Relaxed structures: Zn0.5625Cd0.4375Se/Zn0.9375Mg0.0625S0.1875Se0.8125 on GaAs(001)

Each layer is strained to the substrate's lattice, and an alloy is one quasirandom cell.

A superlattice of the two layers (Cd11Mg2S4Se44Zn35), relaxed in r2SCAN:
96
Lattice="7.9917 0 0 0 7.9917 0 0 0 34.9873" pbc="T T T"
Zn 0.023 0.023 0.721
Zn 3.97 0.024 0.701
Zn 0.033 3.966 0.728
Cd 3.942 3.978 0.736
Se 5.983 0.008 2.054
Se 2.003 0.084 2.155
Se 6.093 4.004 2.202
Se 1.881 3.882 2.334
Zn 1.97 1.915 3.772
Cd 5.99 1.95 3.806
Cd 1.984 6.042 3.801
Cd 6.002 6.061 3.804
Se 0.11 1.864 5.337
Se 3.861 1.881 5.32
Se 3.992 6.09 5.473
Se 7.989 6.087 5.492
Zn 0.03 0.029 6.936
Zn 3.951 0.036 6.935
Cd 0.047 3.927 6.933
Cd 3.941 3.936 6.934
Se 5.996 0.118 8.291
Se 1.978 0.005 8.419
Se 5.991 3.88 8.536
Se 1.992 3.999 8.671
Zn 1.972 1.928 9.941
Zn 6.018 1.921 9.939
Zn 1.97 6.07 9.945
Cd 6.024 6.07 9.941
Se 3.994 1.862 11.297
Se 0 1.967 11.394
Se 3.881 6.111 11.428
Se 0.115 6 11.528
Zn 0.033 0.031 12.883
Zn 3.95 0.036 12.896
Zn 0.036 3.943 12.864
Cd 3.951 3.943 12.868
Se 5.993 0.016 14.214
Se 6.1 3.996 14.335
Se 1.984 0.127 14.356
Se 1.884 3.866 14.462
Cd 1.96 6.027 15.917
Cd 6.04 6.053 15.94
Zn 1.956 1.96 15.977
Cd 6.022 1.956 15.967
Se 3.884 1.936 17.465
Se 0.1 1.975 17.567
Se 3.992 6.073 17.558
Se 0.014 6.013 17.666
Mg 3.998 3.981 18.943
Zn 0.082 0.025 19.046
Zn 3.915 0.032 19
Zn 0.027 3.971 18.989
Se 5.987 0.03 20.349
S 2.008 0.016 20.389
Se 1.969 3.99 20.436
Se 6.05 3.974 20.423
Zn 1.993 6.074 21.722
Zn 1.989 1.929 21.751
Zn 6.018 1.972 21.822
Zn 6.013 6.026 21.763
Se 3.988 6.02 23.139
Se 0.029 1.976 23.207
Se 3.981 1.978 23.168
Se 0.022 6.026 23.159
Zn 3.991 4.006 24.522
Zn 0.018 4.021 24.552
Zn 0.073 7.975 24.612
Zn 3.941 7.986 24.588
Se 2.017 4.015 25.948
Se 5.986 4.015 25.944
S 2.011 7.981 25.927
Se 5.997 7.982 25.921
Zn 2 1.928 27.243
Zn 6.003 1.981 27.311
Zn 2.048 6.073 27.291
Zn 5.932 6.023 27.357
S 3.97 6.085 28.645
Se 3.979 1.932 28.666
Se 0.027 1.985 28.687
Se 0.017 6.006 28.67
Mg 3.992 4.079 30.01
Zn 0.02 4.005 30.068
Zn 3.937 7.937 30.083
Zn 0.063 7.978 30.098
S 1.99 7.972 31.427
Se 6.006 7.967 31.434
Se 1.964 4.01 31.509
Se 6.041 4.015 31.5
Zn 1.971 1.909 32.771
Zn 6.021 1.972 32.836
Zn 1.965 6.079 32.82
Zn 6.036 6.016 32.904
Se 3.977 1.899 34.152
Se 3.97 6.095 34.202
Se 0.02 1.988 34.26
Se 0.038 5.998 34.327
